Relaxed structures from a DFT study of B on C's site at the Si core of the basal 30° Shockley partial in SiC (P63mc)

They can include metastable forms and reference structures, such as a clean host or a free molecule. Learned potentials proposed many of the starting structures, and made any amorphous part.

The defect in the dipole's cell (BC447Si448, charge -1), relaxed in r2SCAN:
896
Lattice="19.1785 -20.1684 -0.681 18.2296 20.1684 0.7312 0 0 12.3107" pbc="T T T"
Si 11.868 0.265 0.047
Si 20.821 -2.197 0.134
C 15.393 -0.33 0.088
C 17.271 -17.957 0.192
Si 20.834 -17.333 0.196
C 20.887 -15.443 0.249
C 20.897 -5.354 0.244
Si 19.108 -4.727 0.231
C 19.051 -2.833 0.16
C 24.42 -2.83 0.192
Si 15.492 -2.219 0.194
Si 26.222 -2.167 0.214
C 15.553 -15.434 0.285
Si 19.112 -14.809 0.26
C 19.141 -12.914 0.291
C 24.501 -12.928 0.315
Si 15.584 -12.288 0.325
Si 20.925 -12.29 0.292
C 15.593 -10.403 0.325
C 20.932 -10.399 0.304
Si 17.369 -9.772 0.303
Si 22.714 -9.763 0.325
C 17.362 -7.879 0.286
C 22.706 -7.864 0.32
Si 15.583 -7.26 0.3
Si 20.92 -7.243 0.286
C 15.562 -5.375 0.273
Si 13.783 -4.756 0.312
Si 24.468 -4.705 0.282
C 13.741 -2.862 0.277
Si 10.25 -2.318 0.338
C 13.806 -12.902 0.364
C 10.258 -10.389 0.427
C 26.288 -10.407 0.386
Si 12.037 -9.774 0.376
C 12.033 -7.891 0.357
Si 10.253 -7.285 0.418
Si 26.285 -7.213 0.395
C 10.249 -5.413 0.422
C 26.282 -5.309 0.363
Si 28.071 -9.77 0.453
C 28.068 -7.862 0.479
Si 8.479 -4.785 0.496
Si 29.895 -4.702 0.546
C 8.486 -2.906 0.536
C 31.676 -5.354 0.599
C 29.943 -2.807 0.607
Si 8.667 0.248 0.592
C 3.22 -2.844 0.666
Si 4.997 -2.221 0.651
Si 31.752 -2.19 0.693
C 5.073 -0.327 0.749
C 31.887 -0.297 0.841
Si 3.324 0.312 0.778
Si 35.421 0.32 0.838
Si 30.137 0.342 0.907
C 3.425 2.202 0.874
Si 7.05 2.787 0.939
C 8.847 2.114 0.99
C 30.208 2.243 1.025
Si 33.738 2.844 0.961
C 7.09 4.684 0.997
Si 5.303 5.338 0.965
Si 7.112 7.86 1.042
Si 28.481 2.97 1.136
Si 10.698 5.296 1.123
Si 32.016 5.374 1.069
C 10.69 7.21 1.125
C 28.495 4.834 1.165
Si 26.711 5.419 1.238
C 26.709 7.3 1.231
Si 12.473 7.852 1.207
Si 28.488 7.904 1.172
C 12.466 9.75 1.217
Si 24.927 10.399 1.227
C 24.929 12.282 1.223
Si 12.473 12.922 1.25
C 24.986 2.277 1.327
C 12.497 4.683 1.259
C 23.177 4.762 1.322
Si 16.078 5.349 1.328
Si 21.404 5.375 1.342
C 16.052 7.246 1.284
C 21.382 7.268 1.309
Si 17.828 7.876 1.305
Si 23.154 7.897 1.284
C 17.818 9.766 1.293
C 23.149 9.778 1.266
Si 14.249 10.389 1.263
Si 19.597 10.399 1.293
C 14.255 12.289 1.283
C 19.604 12.293 1.3
Si 17.828 12.915 1.309
Si 23.159 12.909 1.27
C 17.853 14.805 1.34
C 23.174 14.792 1.301
Si 16.081 15.438 1.34
Si 21.41 15.431 1.337
Si 25.061 0.357 1.445
C 14.339 2.189 1.423
C 19.704 2.217 1.428
Si 12.524 2.785 1.355
Si 17.919 2.836 1.427
Si 23.223 2.87 1.374
C 17.864 4.727 1.359
C 16.133 17.334 1.401
Si 17.921 17.964 1.418
C 23.318 -0.296 1.54
Si 19.807 0.32 1.535
C 18.004 19.859 1.496
C 18.056 -0.321 1.575
Si 14.452 0.298 1.601
C 19.931 -17.959 1.72
Si 18.166 -17.329 1.739
C 16.393 -2.846 1.733
C 21.727 -2.824 1.699
Si 18.151 -2.209 1.687
Si 23.505 -2.179 1.686
C 12.662 -0.352 1.695
C 18.216 -15.439 1.793
Si 16.445 -14.806 1.823
Si 21.792 -14.815 1.798
C 21.819 -12.917 1.829
Si 18.251 -12.29 1.835
C 18.26 -10.402 1.841
Si 20.039 -9.767 1.84
C 14.695 -7.88 1.848
C 20.031 -7.872 1.826
Si 18.249 -7.252 1.818
C 18.226 -5.365 1.782
C 23.58 -5.344 1.826
Si 16.443 -4.739 1.794
Si 21.784 -4.716 1.778
C 27.219 -2.757 1.838
Si 12.828 -2.234 1.808
C 16.472 -12.912 1.854
Si 12.924 -12.274 1.914
Si 23.606 -12.294 1.852
C 12.929 -10.396 1.906
C 23.61 -10.399 1.871
Si 14.703 -9.771 1.867
Si 25.394 -9.761 1.916
C 25.388 -7.853 1.923
Si 12.914 -7.266 1.884
Si 23.598 -7.232 1.865
C 12.894 -5.379 1.868
Si 11.114 -4.758 1.944
Si 27.194 -4.665 1.914
Si 9.364 -9.774 1.975
C 9.362 -7.897 1.962
Si 7.589 -7.276 2.022
Si 28.968 -7.228 2.036
C 7.598 -5.4 2.046
C 11.067 -2.832 1.951
C 28.981 -5.33 2.055
Si 5.838 -4.75 2.106
Si 7.665 -2.259 2.118
Si 29.048 -2.168 2.147
Si 32.581 -4.723 2.161
C 5.876 -2.856 2.164
C 32.635 -2.827 2.23
Si 2.347 -2.208 2.216
C 7.826 -0.367 2.196
Si 34.431 -2.201 2.268
C 2.42 -0.314 2.294
Si 0.667 0.319 2.317
Si 6.025 0.287 2.278
Si 27.636 0.554 2.32
C 34.525 -0.306 2.367
Si 32.763 0.328 2.402
C 6.125 2.174 2.445
Si 4.343 2.82 2.43
C 29.275 -0.303 2.454
C 32.847 2.22 2.496
C 4.394 4.712 2.488
Si 9.781 2.727 2.62
Si 31.091 2.86 2.563
C 9.791 4.644 2.626
C 31.127 4.752 2.614
Si 8.001 5.309 2.56
C 8.008 7.22 2.586
C 27.618 2.375 2.699
Si 29.37 5.42 2.693
C 29.378 7.3 2.704
Si 9.793 7.848 2.654
C 9.788 9.752 2.681
Si 11.57 10.39 2.747
Si 25.848 2.924 2.822
C 25.83 4.801 2.799
Si 13.396 5.328 2.8
Si 24.056 5.398 2.843
C 13.375 7.229 2.761
C 24.043 7.286 2.821
Si 15.155 7.865 2.811
Si 20.494 7.885 2.846
Si 25.819 7.903 2.776
C 15.144 9.758 2.808
C 20.486 9.772 2.83
C 25.816 9.779 2.758
Si 16.926 10.394 2.829
Si 22.262 10.403 2.809
C 11.572 12.295 2.774
C 16.933 12.291 2.843
C 22.268 12.292 2.811
Si 15.153 12.915 2.832
Si 20.495 12.915 2.84
C 11.606 2.135 2.897
C 22.35 2.232 2.931
C 15.19 4.713 2.868
C 20.525 4.738 2.893
Si 18.746 5.361 2.89
C 18.72 7.256 2.85
C 15.18 14.807 2.864
C 20.517 14.802 2.871
Si 18.749 15.436 2.889
C 18.796 17.33 2.946
C 26.068 -0.239 3.008
Si 22.438 0.334 3.048
C 17.036 2.206 2.976
Si 15.239 2.823 2.95
Si 20.576 2.847 2.953
C 15.402 -0.334 3.132
C 20.688 -0.31 3.099
Si 17.149 0.31 3.089
C 19.048 -2.834 3.241
Si 20.815 -2.197 3.215
C 17.271 -17.957 3.269
Si 20.836 -17.333 3.271
C 20.888 -15.443 3.327
Si 19.113 -14.809 3.337
C 15.563 -5.376 3.347
C 20.895 -5.354 3.324
Si 19.106 -4.728 3.31
C 13.742 -2.867 3.333
C 24.451 -2.787 3.264
Si 15.492 -2.222 3.259
Si 26.243 -2.112 3.28
Si 11.791 0.254 3.295
C 15.554 -15.434 3.362
C 13.808 -12.902 3.441
C 19.141 -12.914 3.369
C 24.499 -12.925 3.393
Si 15.585 -12.288 3.401
Si 20.925 -12.29 3.369
C 15.593 -10.403 3.4
C 20.932 -10.4 3.381
Si 17.37 -9.772 3.38
Si 22.714 -9.764 3.404
C 12.034 -7.891 3.434
C 17.363 -7.879 3.362
C 22.705 -7.866 3.399
Si 15.584 -7.261 3.377
Si 20.919 -7.243 3.365
C 26.282 -5.31 3.443
Si 13.784 -4.758 3.385
Si 24.481 -4.688 3.357
C 10.257 -10.386 3.505
C 26.288 -10.406 3.464
Si 12.037 -9.774 3.452
Si 28.071 -9.769 3.53
Si 10.253 -7.287 3.486
Si 26.284 -7.214 3.473
C 10.248 -5.415 3.492
C 28.068 -7.86 3.557
Si 8.476 -4.791 3.585
Si 29.894 -4.703 3.629
C 8.474 -2.917 3.647
Si 10.229 -2.317 3.598
C 31.675 -5.354 3.677
C 3.22 -2.844 3.738
C 29.94 -2.809 3.698
Si 4.999 -2.221 3.72
Si 31.747 -2.188 3.776
C 5.083 -0.327 3.792
Si 3.329 0.312 3.835
Si 8.593 0.262 3.842
C 31.861 -0.294 3.932
Si 35.423 0.321 3.916
C 3.428 2.202 3.949
Si 30.096 0.348 3.999
Si 7.036 2.802 4.024
Si 33.739 2.845 4.038
Si 5.299 5.343 4.043
C 8.812 2.138 4.086
C 30.204 2.24 4.106
C 7.082 4.694 4.076
Si 32.018 5.374 4.145
Si 7.111 7.86 4.12
C 10.217 -0.507 4.16
Si 28.47 2.927 4.222
C 28.488 4.807 4.243
Si 10.7 5.296 4.198
C 10.691 7.21 4.202
C 12.502 4.687 4.33
Si 26.714 5.418 4.317
C 26.711 7.3 4.31
Si 12.473 7.851 4.284
Si 28.488 7.908 4.25
C 12.466 9.751 4.295
C 23.15 9.779 4.343
Si 14.249 10.389 4.34
Si 24.927 10.4 4.304
C 24.929 12.283 4.3
Si 12.473 12.922 4.327
Si 23.159 12.909 4.345
C 24.996 2.266 4.389
Si 12.537 2.795 4.426
Si 23.224 2.865 4.444
C 17.862 4.726 4.437
C 23.181 4.757 4.398
Si 16.076 5.348 4.406
Si 21.405 5.373 4.419
C 16.051 7.245 4.362
C 21.384 7.267 4.387
Si 17.828 7.876 4.383
Si 23.155 7.897 4.361
C 17.818 9.765 4.371
Si 19.597 10.399 4.37
C 14.255 12.289 4.361
C 19.604 12.293 4.378
Si 17.828 12.915 4.387
C 17.854 14.804 4.418
C 23.174 14.793 4.374
Si 16.081 15.438 4.418
Si 21.41 15.432 4.413
Si 25.123 0.371 4.494
C 14.356 2.191 4.495
C 19.699 2.217 4.507
Si 17.914 2.835 4.506
C 16.134 17.333 4.479
Si 17.922 17.964 4.496
C 23.363 -0.286 4.586
Si 19.792 0.32 4.616
C 18.005 19.859 4.575
C 18.035 -0.32 4.657
Si 14.536 0.297 4.663
C 19.934 -17.96 4.798
Si 18.167 -17.33 4.816
C 16.381 -2.842 4.812
C 21.734 -2.819 4.772
Si 18.143 -2.208 4.766
Si 23.51 -2.17 4.762
C 12.846 -0.367 4.751
C 18.217 -15.44 4.871
Si 16.446 -14.805 4.901
Si 21.789 -14.811 4.876
C 16.471 -12.911 4.932
C 21.817 -12.915 4.907
Si 18.252 -12.289 4.912
Si 23.606 -12.294 4.93
C 18.26 -10.401 4.918
C 23.61 -10.399 4.949
Si 14.708 -9.777 4.945
Si 20.039 -9.767 4.917
C 14.706 -7.893 4.925
C 20.029 -7.872 4.905
Si 18.247 -7.252 4.896
Si 23.599 -7.229 4.94
C 12.928 -5.418 4.945
C 18.222 -5.364 4.86
C 23.583 -5.335 4.897
Si 16.437 -4.737 4.872
Si 21.786 -4.714 4.854
C 27.199 -2.734 4.906
Si 12.874 -2.261 4.882
Si 12.925 -12.274 4.99
C 12.929 -10.395 4.984
Si 25.394 -9.76 4.994
C 9.365 -7.889 5.041
C 25.388 -7.852 5.002
Si 12.931 -7.286 4.961
Si 11.154 -4.838 5.018
Si 27.187 -4.657 4.987
C 11.167 -3.008 5.021
Si 9.366 -9.77 5.053
Si 7.588 -7.278 5.101
Si 28.965 -7.226 5.114
C 7.59 -5.404 5.126
C 28.974 -5.325 5.133
Si 5.829 -4.756 5.184
Si 32.583 -4.723 5.238
C 5.843 -2.869 5.243
Si 7.602 -2.251 5.199
Si 29.021 -2.15 5.225
C 32.639 -2.829 5.305
Si 2.354 -2.209 5.294
Si 34.433 -2.201 5.344
C 7.614 -0.358 5.296
C 2.439 -0.313 5.37
C 34.529 -0.306 5.441
Si 0.676 0.317 5.394
Si 5.928 0.303 5.369
C 29.164 -0.264 5.514
Si 32.772 0.33 5.47
C 6.101 2.188 5.526
Si 4.333 2.831 5.51
C 32.849 2.221 5.572
Si 31.093 2.862 5.637
C 4.388 4.72 5.566
Si 8.002 5.31 5.637
Si 9.8 2.74 5.688
C 9.796 4.652 5.703
C 31.128 4.752 5.69
C 8.008 7.22 5.664
Si 9.793 7.848 5.732
C 27.591 2.376 5.773
Si 29.372 5.421 5.761
C 13.374 7.228 5.84
C 29.379 7.3 5.777
C 9.788 9.752 5.759
C 25.816 9.782 5.836
Si 11.57 10.392 5.825
C 10.243 -0.515 5.9
Si 25.836 2.93 5.896
C 15.188 4.713 5.949
C 25.823 4.802 5.876
Si 13.393 5.325 5.881
Si 24.052 5.401 5.921
C 18.721 7.256 5.928
C 24.042 7.287 5.898
Si 15.154 7.865 5.889
Si 20.495 7.884 5.924
Si 25.819 7.906 5.853
C 15.144 9.758 5.885
C 20.486 9.772 5.907
Si 16.926 10.394 5.907
Si 22.263 10.403 5.887
C 11.57 12.298 5.852
C 16.933 12.29 5.921
C 22.269 12.293 5.889
Si 15.153 12.915 5.909
Si 20.496 12.916 5.917
C 15.18 14.806 5.941
C 20.519 14.803 5.948
C 25.947 -0.283 6.042
C 11.637 2.154 5.956
C 22.356 2.232 6.005
Si 15.235 2.823 6.031
Si 20.578 2.847 6.029
C 20.527 4.737 5.97
Si 18.747 5.36 5.967
Si 18.75 15.437 5.966
C 18.799 17.331 6.024
Si 22.457 0.335 6.111
Si 27.589 0.555 6.135
C 17.032 2.207 6.058
C 15.391 -0.33 6.243
C 20.703 -0.31 6.164
Si 11.868 0.265 6.203
Si 17.141 0.311 6.187
C 17.271 -17.957 6.346
C 19.051 -2.833 6.315
C 24.432 -2.799 6.345
Si 15.491 -2.219 6.35
Si 20.819 -2.197 6.29
Si 20.834 -17.333 6.351
C 15.554 -15.433 6.439
C 20.887 -15.442 6.405
Si 19.113 -14.809 6.415
C 19.141 -12.913 6.446
Si 20.925 -12.289 6.448
C 17.362 -7.879 6.441
Si 20.919 -7.242 6.441
C 15.562 -5.375 6.428
C 20.897 -5.353 6.4
Si 19.107 -4.727 6.386
Si 24.474 -4.693 6.438
C 13.741 -2.863 6.432
Si 26.211 -2.133 6.359
C 13.807 -12.902 6.519
C 24.502 -12.928 6.47
Si 15.585 -12.288 6.48
C 15.593 -10.403 6.481
C 20.932 -10.399 6.459
C 26.288 -10.406 6.542
Si 12.037 -9.774 6.531
Si 17.369 -9.771 6.458
Si 22.714 -9.762 6.481
C 12.033 -7.891 6.512
C 22.706 -7.862 6.475
Si 15.583 -7.26 6.455
C 26.281 -5.301 6.519
Si 13.782 -4.756 6.468
Si 10.25 -2.318 6.493
C 10.258 -10.388 6.582
Si 28.071 -9.768 6.608
C 28.067 -7.858 6.635
Si 10.253 -7.285 6.573
Si 26.284 -7.21 6.551
C 10.249 -5.413 6.577
Si 8.479 -4.785 6.651
Si 29.894 -4.698 6.702
C 8.486 -2.906 6.691
Si 8.666 0.248 6.748
C 31.674 -5.352 6.754
C 3.22 -2.844 6.822
C 29.941 -2.802 6.762
Si 4.998 -2.222 6.806
Si 31.752 -2.192 6.847
C 5.073 -0.327 6.904
Si 3.325 0.312 6.933
C 31.881 -0.297 6.992
Si 35.422 0.321 6.992
C 3.425 2.202 7.029
Si 30.138 0.343 7.065
C 8.847 2.114 7.145
Si 7.05 2.787 7.094
Si 33.738 2.845 7.115
Si 5.303 5.338 7.12
C 30.203 2.243 7.178
C 7.09 4.684 7.152
Si 32.017 5.375 7.223
Si 7.112 7.86 7.197
Si 28.477 2.97 7.294
C 28.492 4.83 7.315
Si 10.698 5.296 7.279
C 10.69 7.21 7.28
Si 28.489 7.906 7.326
C 12.497 4.683 7.415
Si 26.711 5.423 7.394
C 16.052 7.246 7.439
C 26.71 7.302 7.386
Si 12.473 7.852 7.362
Si 23.155 7.897 7.439
C 12.465 9.752 7.373
C 17.818 9.765 7.448
C 23.149 9.778 7.421
Si 14.249 10.389 7.418
Si 19.597 10.399 7.448
Si 24.927 10.4 7.383
C 14.254 12.29 7.438
C 24.929 12.282 7.379
Si 12.472 12.923 7.405
Si 23.159 12.909 7.425
C 24.996 2.256 7.465
Si 12.524 2.785 7.51
Si 23.223 2.864 7.525
C 17.864 4.727 7.514
C 23.181 4.756 7.476
Si 16.077 5.349 7.483
Si 21.405 5.372 7.498
C 21.384 7.266 7.465
Si 17.828 7.876 7.46
C 19.604 12.293 7.455
Si 17.828 12.915 7.464
C 17.854 14.805 7.495
C 23.174 14.792 7.456
Si 16.081 15.438 7.495
Si 21.41 15.431 7.493
Si 25.07 0.351 7.581
C 14.339 2.189 7.579
C 19.702 2.217 7.582
Si 17.917 2.837 7.582
C 16.134 17.333 7.556
Si 17.922 17.964 7.573
C 18.052 -0.321 7.728
C 23.335 -0.294 7.677
Si 19.801 0.32 7.688
C 18.005 19.859 7.65
Si 18.15 -2.209 7.842
Si 14.451 0.298 7.756
C 19.931 -17.959 7.876
Si 18.166 -17.329 7.894
C 18.216 -15.439 7.948
C 18.225 -5.364 7.937
Si 16.442 -4.739 7.949
Si 21.784 -4.715 7.934
C 16.392 -2.846 7.888
C 21.729 -2.821 7.853
Si 23.504 -2.177 7.85
C 12.661 -0.352 7.85
Si 16.445 -14.806 7.979
Si 21.792 -14.815 7.953
C 16.472 -12.912 8.01
C 21.819 -12.917 7.984
Si 18.252 -12.29 7.99
Si 23.606 -12.294 8.007
C 18.26 -10.402 7.996
C 23.61 -10.399 8.025
Si 14.703 -9.771 8.023
Si 20.039 -9.767 7.995
C 14.695 -7.88 8.003
C 20.03 -7.872 7.982
Si 12.914 -7.266 8.039
Si 18.249 -7.252 7.973
Si 23.598 -7.228 8.019
C 12.894 -5.379 8.023
C 23.582 -5.334 7.978
C 27.206 -2.721 7.98
Si 12.828 -2.234 7.964
Si 12.924 -12.274 8.068
C 12.929 -10.396 8.062
Si 9.364 -9.774 8.13
Si 25.394 -9.76 8.071
C 9.362 -7.897 8.117
C 25.387 -7.852 8.077
Si 11.114 -4.758 8.1
Si 27.19 -4.651 8.066
C 11.066 -2.832 8.107
Si 7.589 -7.276 8.178
Si 28.965 -7.223 8.192
C 7.598 -5.4 8.201
C 28.976 -5.32 8.21
Si 5.838 -4.75 8.261
Si 32.581 -4.722 8.317
C 5.876 -2.856 8.319
Si 7.665 -2.259 8.273
Si 29.05 -2.159 8.305
C 32.636 -2.826 8.383
Si 2.347 -2.208 8.372
Si 34.432 -2.201 8.422
C 7.826 -0.367 8.351
C 2.42 -0.314 8.449
Si 6.025 0.287 8.433
C 34.526 -0.306 8.519
Si 0.667 0.319 8.472
Si 27.63 0.551 8.496
C 29.275 -0.292 8.61
Si 32.766 0.329 8.554
C 6.125 2.174 8.601
C 32.847 2.221 8.648
Si 4.343 2.82 8.585
C 4.394 4.712 8.643
Si 31.092 2.862 8.718
Si 8.001 5.309 8.716
C 8.008 7.22 8.741
Si 9.781 2.727 8.776
C 9.791 4.644 8.782
C 31.127 4.753 8.767
Si 29.37 5.422 8.846
Si 9.793 7.849 8.809
C 9.788 9.753 8.836
C 27.619 2.373 8.856
C 25.829 4.798 8.948
C 13.375 7.23 8.916
C 29.378 7.3 8.856
Si 25.819 7.903 8.932
C 25.815 9.779 8.914
Si 11.57 10.392 8.902
C 11.57 12.298 8.929
Si 25.848 2.921 8.976
C 15.19 4.713 9.023
C 20.525 4.738 9.048
Si 13.396 5.328 8.956
Si 18.746 5.361 9.045
Si 24.055 5.398 8.999
C 18.72 7.256 9.006
C 24.043 7.285 8.975
Si 15.155 7.865 8.967
Si 20.494 7.885 9.001
C 15.144 9.758 8.963
C 20.486 9.772 8.985
Si 16.926 10.394 8.985
Si 22.262 10.403 8.965
C 16.933 12.291 8.998
C 22.268 12.292 8.967
Si 15.153 12.915 8.987
Si 20.496 12.915 8.995
C 15.18 14.807 9.018
C 20.517 14.802 9.026
Si 18.749 15.436 9.044
C 26.044 -0.243 9.102
C 11.606 2.135 9.052
C 17.036 2.206 9.131
C 22.35 2.233 9.082
Si 15.239 2.823 9.106
Si 20.576 2.848 9.107
C 18.796 17.33 9.102
C 20.685 -0.31 9.241
Si 17.149 0.31 9.244
Si 22.434 0.334 9.198
C 15.402 -0.334 9.287
C 17.271 -17.957 9.424
Si 20.835 -17.333 9.427
C 19.048 -2.834 9.396
C 24.45 -2.785 9.423
Si 15.492 -2.222 9.415
Si 20.816 -2.197 9.372
C 15.553 -15.434 9.517
C 20.888 -15.443 9.482
Si 19.113 -14.81 9.492
C 19.141 -12.914 9.524
C 24.499 -12.925 9.548
Si 20.925 -12.29 9.525
C 20.932 -10.4 9.536
Si 17.37 -9.772 9.535
C 17.362 -7.879 9.517
Si 15.584 -7.261 9.532
Si 20.919 -7.243 9.519
C 15.563 -5.376 9.503
C 20.896 -5.354 9.479
Si 13.784 -4.758 9.54
Si 19.106 -4.728 9.465
Si 24.481 -4.686 9.517
C 13.742 -2.867 9.489
Si 26.239 -2.104 9.454
Si 11.791 0.254 9.451
C 13.807 -12.902 9.596
Si 15.585 -12.288 9.556
C 15.593 -10.403 9.555
C 26.288 -10.406 9.619
Si 12.037 -9.774 9.607
Si 22.714 -9.764 9.558
C 12.034 -7.891 9.589
C 22.705 -7.866 9.552
Si 10.253 -7.287 9.641
Si 26.284 -7.213 9.626
C 10.248 -5.415 9.648
C 26.282 -5.308 9.592
C 10.257 -10.387 9.66
Si 28.071 -9.769 9.685
C 28.068 -7.86 9.712
Si 8.476 -4.791 9.74
C 31.675 -5.353 9.832
Si 29.894 -4.7 9.785
C 8.474 -2.917 9.802
C 29.943 -2.806 9.85
Si 10.229 -2.317 9.754
C 3.22 -2.844 9.893
Si 4.999 -2.221 9.875
Si 31.749 -2.186 9.93
C 5.082 -0.327 9.948
Si 3.329 0.312 9.99
Si 8.593 0.262 9.997
C 31.873 -0.293 10.082
Si 35.423 0.321 10.071
C 3.428 2.202 10.104
Si 30.114 0.352 10.158
C 8.812 2.138 10.242
Si 7.036 2.802 10.179
Si 33.738 2.845 10.193
C 7.082 4.694 10.231
Si 5.299 5.343 10.199
C 10.217 -0.507 10.316
C 30.209 2.245 10.259
Si 32.017 5.374 10.301
Si 7.111 7.86 10.275
Si 28.476 2.936 10.38
C 28.49 4.813 10.393
Si 10.7 5.296 10.353
C 10.691 7.21 10.356
Si 12.473 7.851 10.439
Si 28.487 7.906 10.405
C 12.466 9.751 10.45
C 24.99 2.282 10.527
C 12.503 4.687 10.486
Si 26.712 5.414 10.474
C 16.051 7.245 10.517
C 21.382 7.268 10.542
C 26.71 7.298 10.464
Si 17.828 7.876 10.538
Si 23.154 7.897 10.517
C 17.818 9.765 10.526
C 23.15 9.778 10.498
Si 14.249 10.389 10.495
Si 19.597 10.399 10.525
Si 24.927 10.4 10.46
C 14.255 12.289 10.516
C 19.604 12.293 10.533
C 24.929 12.283 10.455
Si 12.473 12.922 10.483
Si 17.828 12.915 10.542
Si 23.159 12.909 10.501
C 23.174 14.793 10.529
Si 25.106 0.377 10.627
Si 12.537 2.795 10.582
Si 23.225 2.869 10.597
C 17.863 4.725 10.592
C 23.178 4.76 10.553
Si 16.076 5.348 10.562
Si 21.405 5.375 10.575
C 17.854 14.805 10.573
Si 16.081 15.438 10.573
Si 21.41 15.432 10.568
C 16.134 17.333 10.633
C 23.333 -0.283 10.722
C 14.356 2.191 10.65
C 19.702 2.216 10.662
Si 17.916 2.835 10.661
Si 17.922 17.964 10.651
C 18.005 19.859 10.73
C 18.038 -0.32 10.811
Si 14.537 0.297 10.819
Si 19.797 0.319 10.769
C 21.735 -2.819 10.927
Si 18.144 -2.208 10.921
Si 23.516 -2.163 10.927
C 12.846 -0.367 10.907
C 19.934 -17.96 10.953
Si 18.166 -17.33 10.972
C 18.216 -15.44 11.026
Si 21.789 -14.811 11.031
C 18.222 -5.364 11.015
C 23.581 -5.344 11.049
Si 16.438 -4.737 11.027
Si 21.787 -4.713 11.009
C 16.382 -2.842 10.967
Si 12.874 -2.261 11.037
Si 16.445 -14.806 11.057
C 16.471 -12.912 11.088
C 21.817 -12.915 11.062
Si 12.924 -12.274 11.146
Si 18.251 -12.29 11.068
Si 23.606 -12.294 11.085
C 12.929 -10.395 11.139
C 18.26 -10.402 11.074
C 23.61 -10.399 11.104
Si 14.708 -9.777 11.1
Si 20.039 -9.768 11.073
Si 25.394 -9.761 11.148
C 14.706 -7.893 11.081
C 20.03 -7.872 11.059
Si 12.931 -7.286 11.117
Si 18.247 -7.252 11.051
Si 23.598 -7.232 11.093
C 12.928 -5.418 11.1
Si 27.195 -4.666 11.138
C 27.216 -2.764 11.051
Si 9.366 -9.771 11.208
C 9.365 -7.889 11.196
C 25.388 -7.853 11.155
Si 11.154 -4.838 11.174
C 11.167 -3.008 11.176
Si 7.588 -7.278 11.257
Si 28.968 -7.229 11.27
C 7.59 -5.405 11.281
C 28.98 -5.334 11.289
Si 5.829 -4.756 11.339
Si 32.583 -4.723 11.394
C 5.843 -2.869 11.399
Si 7.602 -2.251 11.355
Si 2.354 -2.209 11.449
Si 29.024 -2.146 11.379
C 32.639 -2.828 11.46
Si 34.433 -2.201 11.499
C 7.614 -0.358 11.451
C 2.439 -0.313 11.526
Si 0.675 0.317 11.549
Si 5.928 0.303 11.524
C 34.531 -0.306 11.596
Si 32.774 0.329 11.628
C 29.211 -0.263 11.665
C 6.101 2.188 11.681
C 32.85 2.221 11.727
Si 4.333 2.831 11.666
C 4.388 4.72 11.721
Si 9.8 2.74 11.843
Si 31.095 2.862 11.795
C 31.128 4.753 11.845
Si 8.002 5.31 11.792
C 8.008 7.22 11.819
C 27.608 2.405 11.927
C 9.797 4.652 11.858
Si 29.37 5.421 11.918
C 29.379 7.3 11.932
Si 9.793 7.848 11.887
C 9.788 9.752 11.914
C 25.822 4.798 12.031
Si 13.394 5.325 12.036
C 13.374 7.227 11.995
Si 15.154 7.864 12.045
Si 25.818 7.904 12.009
C 15.144 9.757 12.04
C 25.816 9.781 11.991
Si 11.571 10.39 11.98
Si 22.263 10.403 12.042
C 11.573 12.295 12.007
C 22.269 12.293 12.044
C 10.244 -0.515 12.056
C 11.637 2.154 12.112
Si 25.837 2.913 12.051
C 15.189 4.712 12.104
C 20.526 4.738 12.125
Si 18.747 5.36 12.122
Si 24.053 5.399 12.077
C 18.721 7.256 12.083
C 24.042 7.287 12.053
Si 20.494 7.885 12.079
C 20.486 9.772 12.063
Si 16.926 10.394 12.062
C 16.933 12.29 12.076
Si 15.153 12.915 12.065
Si 20.496 12.915 12.072
C 15.18 14.806 12.096
C 20.519 14.803 12.104
Si 18.75 15.437 12.122
B 25.954 -0.301 12.192
C 17.034 2.206 12.213
C 22.36 2.234 12.162
Si 15.236 2.822 12.187
Si 20.582 2.846 12.184
C 18.799 17.331 12.179
C 20.703 -0.309 12.321
Si 17.145 0.311 12.342
Si 22.462 0.334 12.266
Si 27.625 0.571 12.257
